Relaxed structures: bilayer ZrBr

The layers stand free in vacuum.

One layer alone (2 Br and 2 Zr atoms), relaxed in r2SCAN+rVV10:
4
Lattice="3.5163 0 0 -1.7581 3.0452 0 0 0 30.24" pbc="T T F"
Br 0 0 16.762
Zr 0 2.03 18.648
Zr 1.758 1.015 20.982
Br 0 0 22.868
